Relaxed surfaces of AgRhSb2Mg2 (I-42d)

Miller indices refer to the conventional cell with roughly a = 6.4 Å, c = 12.7 Å. A slab's termination, or an adsorbate's site, needn't be the most stable one. Unless it was free, the lattice is the bulk crystal's, which may come from another functional.

A (110) slab with H added as an adsorbate (4 Ag, 1 H, 8 Mg, 4 Rh and 8 Sb atoms), relaxed in r2SCAN+rVV10 with the first 12 atoms held:
25
Lattice="7.696 0 0 -2.4312 7.3019 0 0 0 21.3213" pbc="T T F"
Sb 2.776 6.456 5.675
Ag 2.492 3.703 5.96
Mg 2.428 0.806 6.08
Sb -0.054 2.603 6.117
Mg 5.15 4.68 6.259
Rh 7.557 0.051 6.373
Ag 1.614 7.237 8.106
Sb 3.979 2.803 8.285
Rh -1.146 3.657 8.289
Mg 1.388 4.496 8.326
Sb -1.127 6.33 8.27
Mg 6.531 0.993 8.496
Mg 2.76 0.93 10.483
Sb 0.156 2.825 10.527
Rh 2.686 3.65 10.487
Mg 5.221 4.491 10.462
Sb 2.784 6.343 10.545
Ag -2.211 7.246 10.678
Mg 1.458 4.683 12.647
Rh 4.06 0.038 12.675
Sb 3.849 2.623 12.657
Ag 6.389 3.848 12.806
Mg 6.531 0.835 12.851
Sb -0.94 6.592 13.084
H 2.416 6.18 13.553

A (110) slab with H added as an adsorbate (4 Ag, 1 H, 8 Mg, 4 Rh and 8 Sb atoms), relaxed in r2SCAN+rVV10 with the first 12 atoms held:
25
Lattice="7.696 0 0 -2.4312 7.3019 0 0 0 21.3213" pbc="T T F"
Sb 2.776 6.456 5.675
Ag 2.492 3.703 5.96
Mg 2.428 0.806 6.08
Sb -0.054 2.603 6.117
Mg 5.15 4.68 6.259
Rh 7.557 0.051 6.373
Ag 1.614 7.237 8.106
Sb 3.979 2.803 8.285
Rh -1.146 3.657 8.289
Mg 1.388 4.496 8.326
Sb -1.127 6.33 8.27
Mg 6.531 0.993 8.496
Mg 2.663 0.955 10.329
Sb 0.146 2.788 10.477
Rh 2.715 3.64 10.502
Mg 5.319 4.438 10.639
Sb 2.735 6.307 10.574
Ag -2.275 7.234 10.735
Rh 3.72 0.013 12.458
Sb 3.833 2.566 12.616
Mg 1.336 4.582 12.576
Mg 6.334 0.709 12.955
Ag 6.497 3.519 13.068
Sb -1.051 6.287 13.057
H -0.549 2.125 13.965

A (110) slab with H added as an adsorbate (4 Ag, 1 H, 8 Mg, 4 Rh and 8 Sb atoms), relaxed in r2SCAN+rVV10 with the first 12 atoms held:
25
Lattice="7.696 0 0 -2.4312 7.3019 0 0 0 21.3213" pbc="T T F"
Sb 2.776 6.456 5.675
Ag 2.492 3.703 5.96
Mg 2.428 0.806 6.08
Sb -0.054 2.603 6.117
Mg 5.15 4.68 6.259
Rh 7.557 0.051 6.373
Ag 1.614 7.237 8.106
Sb 3.979 2.803 8.285
Rh -1.146 3.657 8.289
Mg 1.388 4.496 8.326
Sb -1.127 6.33 8.27
Mg 6.531 0.993 8.496
Mg 2.696 0.994 10.32
Sb 0.151 2.799 10.505
Rh 2.688 3.642 10.506
Mg 5.221 4.506 10.496
Sb 2.69 6.332 10.568
Ag -2.247 7.249 10.749
Rh 3.543 0.089 12.525
Mg 1.322 4.701 12.58
Sb 3.77 2.721 12.748
Mg 6.153 0.723 12.777
Ag 6.397 3.567 12.8
Sb -1.209 6.319 13.176
H 2.598 0.809 13.603

A (110) slab (4 Ag, 8 Mg, 4 Rh and 8 Sb atoms), relaxed in r2SCAN+rVV10 with the first 12 atoms held:
24
Lattice="7.696 0 0 -2.4312 7.3019 0 0 0 21.3213" pbc="T T F"
Sb 2.776 6.456 5.675
Ag 2.492 3.703 5.96
Mg 2.428 0.806 6.08
Sb -0.054 2.603 6.117
Mg 5.15 4.68 6.259
Rh 7.557 0.051 6.373
Ag 1.614 7.237 8.106
Sb 3.979 2.803 8.285
Rh -1.146 3.657 8.289
Mg 1.388 4.496 8.326
Sb -1.127 6.33 8.27
Mg 6.531 0.993 8.496
Mg 2.686 0.998 10.324
Sb 0.134 2.804 10.533
Rh 2.703 3.661 10.528
Mg 5.233 4.492 10.49
Sb 2.721 6.332 10.549
Ag -2.231 7.238 10.718
Rh 3.712 0.058 12.446
Mg 1.297 4.684 12.553
Mg 6.277 0.813 12.737
Sb 3.787 2.613 12.707
Ag 6.339 3.711 12.858
Sb -1.063 6.462 13.148
